Relaxed structures from a DFT study of these cases:
- MoCl5 adsorbed on a full inhibitor layer of bis(dimethylamino)dimethylsilane (bound by SiMe2(NMe2)2 + H* → SiC4H12N* + C2H7N; 2.0 per nm²) on β-Si3N4(0001) with 6.0 OH and 6.0 NH per nm²
- the reaction O-H* + MoCl5 → O-MoCl4* + HCl at a full inhibitor layer of bis(dimethylamino)dimethylsilane (bound by SiMe2(NMe2)2 + H* → SiC4H12N* + C2H7N; 2.0 per nm²) on β-Si3N4(0001) with 6.0 OH and 6.0 NH per nm²
- the reaction O-[C4H12NSi]* + MoCl5 → O-MoCl4* + [C4H12NSi]Cl at a full inhibitor layer of bis(dimethylamino)dimethylsilane (bound by SiMe2(NMe2)2 + H* → SiC4H12N* + C2H7N; 2.0 per nm²) on β-Si3N4(0001) with 6.0 OH and 6.0 NH per nm²
- MoCl5 adsorbed on a full inhibitor layer of bis(dimethylamino)dimethylsilane (bound by SiMe2(NMe2)2 + H* → SiC4H12N* + C2H7N; 2.0 per nm²), less one molecule per cell, on β-Si3N4(0001) with 6.0 OH and 6.0 NH per nm²
- the reaction O-H* + MoCl5 → O-MoCl4* + HCl at a full inhibitor layer of bis(dimethylamino)dimethylsilane (bound by SiMe2(NMe2)2 + H* → SiC4H12N* + C2H7N; 2.0 per nm²), less one molecule per cell, on β-Si3N4(0001) with 6.0 OH and 6.0 NH per nm²
- the reaction O-[C4H12NSi]* + MoCl5 → O-MoCl4* + [C4H12NSi]Cl at a full inhibitor layer of bis(dimethylamino)dimethylsilane (bound by SiMe2(NMe2)2 + H* → SiC4H12N* + C2H7N; 2.0 per nm²), less one molecule per cell, on β-Si3N4(0001) with 6.0 OH and 6.0 NH per nm²

They can include metastable forms and reference structures, such as a clean host or a free molecule. Learned potentials proposed many of the starting structures, and made any amorphous part.

A slab (C8H58N62O9Si47), relaxed in r2SCAN+rVV10 with the first 60 atoms held:
184
Lattice="13.1581 0 0 -6.5791 11.3953 0 0 0 25" pbc="T T F"
H 10.907 0.976 6
H 6.859 1.361 6
H 1.971 1.461 6
H 4.328 4.775 6
H 0.28 5.159 6
H 8.55 5.26 6
H -2.251 8.573 6
H 6.859 8.958 6
H 1.971 9.058 6
H 4.546 1.866 6.36
H -0.657 2.727 6.36
H 9.269 3.005 6.359
H -2.033 5.664 6.36
H 5.922 6.525 6.36
H 2.689 6.803 6.359
H 4.546 9.463 6.36
H -0.657 10.323 6.36
H -3.89 10.602 6.359
N 8.772 0 7.197
Si 10.487 0.212 7.197
Si 7.731 1.379 7.197
Si 1.52 2.207 7.197
N -0.203 2.392 7.197
N 4.609 2.426 7.197
N 8.752 2.779 7.197
N 2.193 3.798 7.197
Si 3.908 4.011 7.197
Si 1.152 5.177 7.197
Si 8.099 6.006 7.197
N -1.97 6.225 7.197
N 6.376 6.191 7.197
N 2.173 6.577 7.197
N -4.386 7.597 7.197
Si -2.672 7.809 7.197
Si 7.731 8.975 7.197
Si 1.52 9.804 7.197
N -0.203 9.989 7.197
N 4.609 10.023 7.197
N -4.406 10.375 7.197
N 4.386 0 8.649
N 10.985 1.02 8.649
N 1.97 1.372 8.649
N 6.783 1.406 8.649
Si 5.059 1.591 8.649
Si -1.152 2.42 8.649
Si 9.251 3.586 8.649
N -2.193 3.799 8.649
N 4.406 4.818 8.649
N 0.203 5.205 8.649
N 8.549 5.171 8.649
Si -1.52 5.389 8.649
Si 5.427 6.218 8.649
Si 2.672 7.384 8.649
N 4.386 7.597 8.649
N -2.173 8.617 8.649
N 1.97 8.969 8.649
N 6.782 9.003 8.649
Si 5.059 9.188 8.649
Si -1.152 10.017 8.649
Si -3.908 11.183 8.649
Si 10.489 0.199 10.099
Si 7.736 1.385 10.096
Si 1.505 2.21 10.095
N -0.221 2.392 10.099
N 4.614 2.412 10.102
N 8.756 2.791 10.098
N 2.191 3.799 10.121
Si 3.91 4 10.102
Si 1.161 5.19 10.097
Si 8.092 6.012 10.095
N -1.959 6.213 10.097
N 6.364 6.188 10.099
N 2.188 6.588 10.096
N -4.384 7.603 10.117
Si -2.664 7.797 10.095
Si 7.738 8.989 10.101
Si 1.504 9.804 10.097
N -0.222 9.993 10.099
N 4.616 10.007 10.1
N -4.394 10.39 10.102
N 2.191 11.391 10.115
N 10.964 1.012 11.548
N 1.966 1.386 11.543
N 6.789 1.394 11.54
N 0.222 5.228 11.548
N 8.573 5.198 11.542
N -2.162 8.599 11.546
N 1.938 8.965 11.547
Si 5.076 1.589 11.565
Si -1.17 2.405 11.561
Si 9.246 3.602 11.557
N -2.194 3.802 11.65
N 4.402 4.799 11.559
Si -1.498 5.382 11.556
Si 5.423 6.199 11.565
Si 2.67 7.399 11.558
N 6.8 9.019 11.554
Si 5.078 9.186 11.568
Si -1.162 10.009 11.562
Si -3.918 11.203 11.563
N 4.381 0.001 11.675
N 4.389 7.593 11.665
N -0.15 2.409 12.921
N 8.708 2.743 12.925
N 6.451 6.193 12.925
N 4.561 10.063 12.941
Si 10.463 0.234 13.011
Si 7.729 1.363 13.004
Si 1.528 2.219 13.003
N 4.578 2.45 12.987
Si 3.9 4.03 13.028
Si 1.145 5.143 13.015
Si 8.131 6.023 12.989
N -1.994 6.25 12.966
N 2.173 6.526 12.96
Si -2.681 7.825 13.008
Si 7.712 8.956 13.028
Si 1.54 9.811 13.009
N -0.17 10.008 12.974
N -4.416 10.34 12.979
N -4.377 7.609 13.145
N 2.181 11.392 13.141
N 2.198 3.792 13.157
H 4.086 1.825 13.626
H -2.462 5.613 13.609
H 2.949 6.449 13.613
H -3.632 10.227 13.622
H -0.461 10.742 13.62
H 4.278 9.448 13.697
H -0.612 2.734 13.761
H 9.089 3.086 13.797
H 5.993 6.525 13.763
H 1.862 0.413 14.159
H 6.02 1.965 14.202
H -0.547 5.785 14.221
H 1.854 8.026 14.226
H -1.306 9.016 14.211
O 10.962 1.057 14.316
O 6.757 1.339 14.322
O 2.028 1.364 14.312
O 4.37 4.923 14.3
O 0.19 5.161 14.343
O 8.687 5.172 14.302
O -2.215 8.684 14.321
O 2.035 8.976 14.33
O 6.788 8.905 14.369
H 6.289 9.701 14.634
H 8.722 5.721 15.092
Si 11.199 0.849 15.929
H -0.031 2.415 15.957
Si 4.299 4.983 15.962
H 2.037 6.023 15.995
H 6.264 6.476 16.032
H 3.318 7.237 15.982
H 6.762 4.788 16.133
H 4.493 1.526 16.216
H 3.81 9.528 16.155
N 5.514 10.774 16.238
H 8.89 0.009 16.273
H -1.549 3.24 16.293
C 3.026 6.266 16.392
H 0.819 0.287 16.505
C -0.982 2.325 16.487
H 5.814 2.667 16.504
C 6.013 5.506 16.473
H 5.337 8.694 16.478
H 9.005 1.727 16.61
H 2.184 2.267 16.574
C 9.523 0.771 16.731
N 3.884 3.496 16.688
C 4.762 9.602 16.684
H 7.384 9.928 16.688
C 4.808 2.388 16.82
H 1.845 3.959 16.937
C 6.82 10.844 16.891
C 2.545 3.144 17.12
H 2.932 6.386 17.474
H -0.761 2.294 17.556
H 6.092 5.602 17.558
H 9.596 0.56 17.801
H 4.551 9.624 17.763
H 4.866 2.049 17.863
H 6.736 10.953 17.982
H 2.529 2.912 18.194

A slab (C8Cl5H58MoN62O9Si47, net moment 1 μB), relaxed in r2SCAN+rVV10 with the first 60 atoms held:
190
Lattice="13.1581 0 0 -6.5791 11.3953 0 0 0 27.5" pbc="T T F"
H 10.907 0.976 6
H 6.859 1.361 6
H 1.971 1.461 6
H 4.328 4.775 6
H 0.28 5.159 6
H 8.55 5.26 6
H -2.251 8.573 6
H 6.859 8.958 6
H 1.971 9.058 6
H 4.546 1.866 6.36
H -0.657 2.727 6.36
H 9.269 3.005 6.359
H -2.033 5.664 6.36
H 5.922 6.525 6.36
H 2.689 6.803 6.359
H 4.546 9.463 6.36
H -0.657 10.323 6.36
H -3.89 10.602 6.359
N 8.772 0 7.197
Si 10.487 0.212 7.197
Si 7.731 1.379 7.197
Si 1.52 2.207 7.197
N -0.203 2.392 7.197
N 4.609 2.426 7.197
N 8.752 2.779 7.197
N 2.193 3.798 7.197
Si 3.908 4.011 7.197
Si 1.152 5.177 7.197
Si 8.099 6.006 7.197
N -1.97 6.225 7.197
N 6.376 6.191 7.197
N 2.173 6.577 7.197
N -4.386 7.597 7.197
Si -2.672 7.809 7.197
Si 7.731 8.975 7.197
Si 1.52 9.804 7.197
N -0.203 9.989 7.197
N 4.609 10.023 7.197
N -4.406 10.375 7.197
N 4.386 0 8.649
N 10.985 1.02 8.649
N 1.97 1.372 8.649
N 6.783 1.406 8.649
Si 5.059 1.591 8.649
Si -1.152 2.42 8.649
Si 9.251 3.586 8.649
N -2.193 3.799 8.649
N 4.406 4.818 8.649
N 0.203 5.205 8.649
N 8.549 5.171 8.649
Si -1.52 5.389 8.649
Si 5.427 6.218 8.649
Si 2.672 7.384 8.649
N 4.386 7.597 8.649
N -2.173 8.617 8.649
N 1.97 8.969 8.649
N 6.782 9.003 8.649
Si 5.059 9.188 8.649
Si -1.152 10.017 8.649
Si -3.908 11.183 8.649
Si 10.494 0.204 10.107
Si 7.737 1.382 10.102
Si 1.509 2.202 10.095
N -0.216 2.394 10.098
N 4.625 2.42 10.109
N 8.763 2.783 10.095
N 2.189 3.794 10.103
Si 3.907 4 10.099
Si 1.156 5.171 10.092
Si 8.092 6.012 10.094
N -1.954 6.225 10.097
N 6.361 6.188 10.097
N 2.183 6.581 10.1
N -4.39 7.604 10.111
Si -2.674 7.805 10.098
Si 7.738 8.994 10.097
Si 1.504 9.807 10.092
N -0.22 9.977 10.104
N 4.611 10.005 10.102
N -4.392 10.389 10.099
N 2.196 11.387 10.116
N 1.989 1.384 11.532
N 6.799 1.362 11.548
N 4.34 4.849 11.545
N 0.217 5.214 11.545
N 8.577 5.197 11.527
Si 2.697 7.418 11.51
N 1.958 8.963 11.549
N 6.793 9.023 11.541
N 10.985 1.008 11.56
Si 5.089 1.59 11.578
Si -1.158 2.412 11.566
Si 9.254 3.606 11.55
N -2.185 3.807 11.634
Si -1.51 5.391 11.558
Si 5.428 6.194 11.561
N -2.199 8.616 11.557
Si 5.08 9.197 11.57
Si -1.167 10.006 11.57
Si -3.905 11.198 11.566
N 4.39 0.001 11.664
N 4.391 7.596 11.677
N -0.116 2.436 12.914
N 4.64 2.502 12.95
N 8.729 2.745 12.91
N 6.448 6.161 12.915
N -1.971 6.284 12.948
Si 10.467 0.259 13.038
Si 7.734 1.387 13.014
Si 1.568 2.195 13.003
Si 3.926 4.024 13.019
Si 1.079 5.032 13.017
Si 8.131 5.993 12.995
N 2.146 6.528 13.016
Si -2.709 7.809 12.993
Si 7.709 8.948 13.016
Si 1.527 9.836 12.991
N -0.162 9.952 12.953
N 4.548 10.058 12.967
N -4.428 10.325 12.952
N 8.764 0.006 13.128
N 2.22 3.787 13.094
N 8.759 7.594 13.134
H 2.989 6.296 13.564
H 1.729 7.279 13.593
H 4.115 9.43 13.642
H -2.143 5.682 13.747
H -3.767 10.403 13.72
H 4.815 2.036 13.835
H -0.613 2.514 13.793
H 8.953 3.211 13.783
H 6 6.471 13.767
H -0.629 10.271 13.8
O 2.068 8.914 14.245
H 5.984 9.578 14.175
O 10.997 1.074 14.326
O 4.301 4.983 14.276
O 8.648 5.12 14.275
O 6.7 8.931 14.297
O 2.035 1.433 14.359
O 6.85 1.538 14.375
O 0.206 5.08 14.377
O -2.291 8.591 14.401
H 1.713 0.532 14.47
H -0.076 5.921 14.774
H 6.753 0.776 14.959
H 8.977 5.645 15.027
H 1.452 8.793 14.998
H 8.854 2.657 15.936
H 10.361 3.576 15.924
Si 4.451 5.039 15.946
H 6.897 5.399 15.925
H 6.044 6.945 15.917
Cl -1.422 10.976 15.927
Si 10.874 1.187 15.988
H 3.887 9.209 16.038
H -0.062 2.256 16.143
H 2.98 7.012 16.07
Cl 0.025 7.788 16.11
H 2.028 5.534 16.218
Mo -2.225 8.762 16.244
H 1.593 10.542 16.248
H 0.094 0.518 16.341
C 6.032 5.929 16.326
C 9.863 2.701 16.352
H 2.4 3.175 16.421
C 2.969 6.008 16.503
Cl -3.017 6.545 16.541
Cl -4.351 9.623 16.464
C -0.536 1.376 16.586
N 4.474 3.471 16.637
H 5.33 10.054 16.625
N 3.567 11.205 16.695
H 3.308 1.73 16.836
C 4.257 9.931 16.781
C 3.235 2.807 17.016
H 6.553 3.374 16.955
C 2.154 11.112 17.001
H 8.285 0.708 17.069
H 5.685 1.855 17.203
C 5.63 2.94 17.337
H 9.778 2.874 17.428
H 6.168 6.018 17.406
H 2.958 6.129 17.589
H -0.515 1.5 17.671
H 4.114 9.479 17.77
H 1.999 10.608 17.962
H 3.003 2.962 18.08
H 5.576 3.133 18.419
Cl -1.811 8.925 18.489

A slab (C8Cl4H57MoN62O9Si47, net moment 1 μB), relaxed in r2SCAN+rVV10 with the first 60 atoms held:
188
Lattice="13.1581 0 0 -6.5791 11.3953 0 0 0 27.5" pbc="T T F"
H 10.907 0.976 6
H 6.859 1.361 6
H 1.971 1.461 6
H 4.328 4.775 6
H 0.28 5.159 6
H 8.55 5.26 6
H -2.251 8.573 6
H 6.859 8.958 6
H 1.971 9.058 6
H 4.546 1.866 6.36
H -0.657 2.727 6.36
H 9.269 3.005 6.359
H -2.033 5.664 6.36
H 5.922 6.525 6.36
H 2.689 6.803 6.359
H 4.546 9.463 6.36
H -0.657 10.323 6.36
H -3.89 10.602 6.359
N 8.772 0 7.197
Si 10.487 0.212 7.197
Si 7.731 1.379 7.197
Si 1.52 2.207 7.197
N -0.203 2.392 7.197
N 4.609 2.426 7.197
N 8.752 2.779 7.197
N 2.193 3.798 7.197
Si 3.908 4.011 7.197
Si 1.152 5.177 7.197
Si 8.099 6.006 7.197
N -1.97 6.225 7.197
N 6.376 6.191 7.197
N 2.173 6.577 7.197
N -4.386 7.597 7.197
Si -2.672 7.809 7.197
Si 7.731 8.975 7.197
Si 1.52 9.804 7.197
N -0.203 9.989 7.197
N 4.609 10.023 7.197
N -4.406 10.375 7.197
N 4.386 0 8.649
N 10.985 1.02 8.649
N 1.97 1.372 8.649
N 6.783 1.406 8.649
Si 5.059 1.591 8.649
Si -1.152 2.42 8.649
Si 9.251 3.586 8.649
N -2.193 3.799 8.649
N 4.406 4.818 8.649
N 0.203 5.205 8.649
N 8.549 5.171 8.649
Si -1.52 5.389 8.649
Si 5.427 6.218 8.649
Si 2.672 7.384 8.649
N 4.386 7.597 8.649
N -2.173 8.617 8.649
N 1.97 8.969 8.649
N 6.782 9.003 8.649
Si 5.059 9.188 8.649
Si -1.152 10.017 8.649
Si -3.908 11.183 8.649
Si 10.492 0.201 10.103
Si 7.735 1.38 10.101
Si 1.506 2.208 10.097
N -0.22 2.389 10.098
N 4.625 2.417 10.106
N 8.756 2.788 10.098
N 2.19 3.798 10.111
Si 3.909 4 10.101
Si 1.163 5.186 10.095
Si 8.087 6.009 10.097
N -1.961 6.215 10.097
N 6.36 6.192 10.099
N 2.183 6.59 10.095
N -4.39 7.602 10.122
Si -2.671 7.797 10.09
Si 7.737 8.994 10.099
Si 1.51 9.805 10.093
N -0.219 9.979 10.098
N 4.619 10.008 10.103
N -4.392 10.389 10.1
N 2.196 11.391 10.113
N 1.978 1.388 11.539
N 6.798 1.357 11.549
N 4.372 4.827 11.547
N 0.22 5.222 11.545
N 8.567 5.196 11.543
Si -1.495 5.369 11.546
N 1.965 8.977 11.537
N 10.976 1.003 11.56
Si 5.087 1.593 11.574
Si -1.16 2.401 11.566
Si 9.242 3.598 11.559
N 10.965 3.795 11.646
Si 5.413 6.202 11.56
Si 2.664 7.398 11.556
N -2.18 8.601 11.55
N 6.798 9.03 11.554
Si 5.074 9.188 11.57
Si -1.16 10.009 11.56
Si -3.905 11.21 11.558
N 4.39 -0.001 11.661
N 4.384 7.6 11.672
N -0.129 2.402 12.914
N 4.613 2.496 12.943
N 8.705 2.735 12.92
N 6.439 6.194 12.92
N -0.156 9.968 12.939
Si 10.468 0.245 13.032
Si 7.727 1.358 13.017
Si 1.557 2.216 13.009
Si 3.906 4.031 13.018
Si 1.139 5.135 13.014
Si 8.113 6.002 13
N -1.995 6.238 12.955
N 2.15 6.536 12.964
Si -2.701 7.783 12.962
Si 7.724 8.957 13.019
Si 1.534 9.805 12.998
N 4.571 10.052 12.985
N -4.398 10.326 12.955
N 2.205 3.801 13.144
N 2.19 11.38 13.15
N -4.386 7.596 13.163
H -2.401 5.601 13.635
H 2.931 6.444 13.61
H 4.069 9.422 13.612
H -3.673 10.359 13.667
H 4.686 1.981 13.813
H -0.587 2.696 13.766
H 8.952 3.18 13.797
H 5.992 6.539 13.758
H -0.626 10.29 13.778
H 1.839 8.007 14.176
H 5.992 9.568 14.157
H 1.776 0.463 14.293
O 10.981 1.077 14.326
O 2.018 1.398 14.345
O 4.354 4.929 14.304
O 8.627 5.136 14.299
O -2.187 8.608 14.331
O 2.039 8.954 14.309
O 6.754 8.98 14.332
O 6.83 1.487 14.382
O 0.206 5.106 14.358
H -0.498 5.769 14.371
H 6.677 0.698 14.913
H 8.983 5.662 15.033
H 8.671 2.463 15.93
Si 4.376 5.106 15.941
Cl -1.796 11.062 15.902
Si 10.846 1.23 15.961
H 10.068 3.542 15.956
H 6.823 5.469 16.012
H 5.96 7.004 15.961
H 4.106 9.199 16.028
H 1.937 5.641 16.065
H 2.929 7.099 16.067
Mo -2.181 8.731 16.142
H -0.266 2.57 16.179
H 0.133 0.866 16.303
C 9.667 2.606 16.355
C 5.942 5.995 16.386
C 2.868 6.072 16.44
Cl -2.541 6.392 16.361
H 1.821 10.216 16.395
H 5.529 10.175 16.448
H 2.283 3.319 16.48
C -0.608 1.614 16.589
N 4.352 3.567 16.748
C 4.494 9.963 16.718
N 3.683 11.16 16.676
H 3.176 1.827 16.757
C 3.109 2.882 17.039
H 6.426 3.455 17.04
H 8.322 0.469 17.055
H 5.574 1.902 17.102
C 2.31 10.933 17.067
Cl -4.128 9.155 17.194
Cl -0.255 8.491 17.293
H 9.563 2.737 17.436
C 5.51 2.964 17.364
H 2.795 6.133 17.529
H 6.043 6.1 17.469
H -0.607 1.701 17.678
H 4.488 9.522 17.724
H 2.876 2.931 18.113
H 2.261 10.516 18.081
H 5.449 3.021 18.461

A slab (C8Cl5H58MoN62O9Si47, net moment 1 μB), relaxed in r2SCAN+rVV10 with the first 60 atoms held:
190
Lattice="13.1581 0 0 -6.5791 11.3953 0 0 0 27.5" pbc="T T F"
H 10.907 0.976 6
H 6.859 1.361 6
H 1.971 1.461 6
H 4.328 4.775 6
H 0.28 5.159 6
H 8.55 5.26 6
H -2.251 8.573 6
H 6.859 8.958 6
H 1.971 9.058 6
H 4.546 1.866 6.36
H -0.657 2.727 6.36
H 9.269 3.005 6.359
H -2.033 5.664 6.36
H 5.922 6.525 6.36
H 2.689 6.803 6.359
H 4.546 9.463 6.36
H -0.657 10.323 6.36
H -3.89 10.602 6.359
N 8.772 0 7.197
Si 10.487 0.212 7.197
Si 7.731 1.379 7.197
Si 1.52 2.207 7.197
N -0.203 2.392 7.197
N 4.609 2.426 7.197
N 8.752 2.779 7.197
N 2.193 3.798 7.197
Si 3.908 4.011 7.197
Si 1.152 5.177 7.197
Si 8.099 6.006 7.197
N -1.97 6.225 7.197
N 6.376 6.191 7.197
N 2.173 6.577 7.197
N -4.386 7.597 7.197
Si -2.672 7.809 7.197
Si 7.731 8.975 7.197
Si 1.52 9.804 7.197
N -0.203 9.989 7.197
N 4.609 10.023 7.197
N -4.406 10.375 7.197
N 4.386 0 8.649
N 10.985 1.02 8.649
N 1.97 1.372 8.649
N 6.783 1.406 8.649
Si 5.059 1.591 8.649
Si -1.152 2.42 8.649
Si 9.251 3.586 8.649
N -2.193 3.799 8.649
N 4.406 4.818 8.649
N 0.203 5.205 8.649
N 8.549 5.171 8.649
Si -1.52 5.389 8.649
Si 5.427 6.218 8.649
Si 2.672 7.384 8.649
N 4.386 7.597 8.649
N -2.173 8.617 8.649
N 1.97 8.969 8.649
N 6.782 9.003 8.649
Si 5.059 9.188 8.649
Si -1.152 10.017 8.649
Si -3.908 11.183 8.649
Si 10.491 0.203 10.103
Si 7.742 1.384 10.089
Si 1.508 2.213 10.094
N -0.215 2.393 10.093
N 4.622 2.416 10.106
N 8.758 2.79 10.093
N 2.202 3.801 10.13
Si 3.919 4.001 10.119
Si 1.162 5.186 10.096
Si 8.09 6.004 10.097
N -1.955 6.22 10.098
N 6.359 6.172 10.106
N 2.19 6.584 10.099
N 8.768 7.595 10.108
Si -2.673 7.801 10.093
Si 7.736 8.982 10.097
Si 1.513 9.804 10.099
N -0.217 9.984 10.093
N 4.618 10.008 10.103
N -4.409 10.391 10.095
N 2.194 11.393 10.106
N 10.962 1.024 11.546
N 1.975 1.393 11.539
N 6.793 1.381 11.526
N 0.221 5.182 11.541
N 8.569 5.188 11.539
N -2.218 8.634 11.536
N 1.986 8.981 11.542
N 6.798 8.991 11.55
Si -1.165 10.005 11.55
Si -3.919 11.204 11.549
Si 5.088 1.571 11.555
Si -1.17 2.411 11.552
Si 9.249 3.594 11.556
N -2.192 3.803 11.638
N 4.422 4.783 11.616
Si -1.5 5.386 11.557
Si 5.435 6.196 11.582
Si 2.67 7.399 11.563
Si 5.073 9.18 11.568
N 4.374 0 11.655
N 4.396 7.578 11.659
N -0.139 2.419 12.907
N 8.709 2.717 12.908
N -1.972 6.294 12.92
N 2.142 6.512 12.935
N -0.15 9.982 12.901
N 4.607 10.077 12.931
Si 10.491 0.228 13.018
Si 7.737 1.326 12.986
Si 1.532 2.208 13.005
N 4.593 2.419 12.992
Si 1.136 5.136 12.999
Si 8.155 5.995 13.001
N 6.45 6.158 12.963
Si -2.676 7.825 12.988
Si 7.726 8.944 13.001
Si 1.536 9.811 13.004
N -4.427 10.34 12.961
Si 3.92 3.984 13.066
N -4.379 7.597 13.141
N 2.212 11.383 13.122
N 2.224 3.79 13.193
H 4.126 1.778 13.633
H -3.638 10.25 13.598
H 2.77 6.663 13.722
H -0.612 2.701 13.754
H 9.016 3.133 13.778
H -1.841 5.792 13.789
H 6.005 6.613 13.753
H 4.813 9.61 13.806
H -0.61 10.219 13.771
H 1.792 0.392 14.141
H 6.021 1.902 14.187
O 11.024 1.017 14.333
O 1.999 1.334 14.304
O 6.778 1.304 14.306
O 0.099 5.126 14.275
O 8.719 5.128 14.28
O -2.212 8.721 14.304
O 6.775 8.989 14.342
O 1.902 9.044 14.395
H 1.515 8.165 14.461
O 4.449 4.627 14.594
H 6.893 8.276 14.978
H 0.57 4.951 15.102
H 8.21 5.274 15.089
H -2.702 8.487 15.097
Cl 4.137 7.446 15.238
H -1.832 3.642 15.733
H 9.626 3.256 15.847
H 8.811 0.014 16.035
Si 10.981 1.2 15.965
H 7.195 3.295 15.956
Cl 4.239 1.534 16.283
C 10.605 3.002 16.25
Mo 4.406 5.397 16.282
H -5.752 10.844 16.314
H 7.715 1.725 16.539
Cl 2.181 4.699 16.485
Cl 6.712 6.026 16.456
H 5.774 10.2 16.48
C 9.726 0 16.632
H 1.196 1.887 16.552
H 3.515 10.367 16.584
N 12.503 0.89 16.719
C 7.258 2.665 16.841
C 6.463 10.95 16.865
H -0.156 2.9 17.074
C 0.278 1.905 17.152
H 10.611 3.273 17.309
Si 5.623 2.299 17.584
H 7.903 3.149 17.576
H 9.481 0.213 17.676
H 6.665 10.725 17.922
N 4.881 3.857 18.148
H 0.559 1.745 18.204
Cl 3.957 6.745 18.184
H 2.962 2.945 18.329
H 6.194 0.165 18.544
H 6.755 4.757 18.637
C 3.644 3.547 18.923
C 5.773 1.078 18.974
C 5.842 4.444 19.13
H 3.155 4.479 19.2
H 4.812 0.82 19.42
H 5.38 5.311 19.597
H 6.452 1.411 19.76
H 3.916 3.005 19.834
H 6.069 3.708 19.908
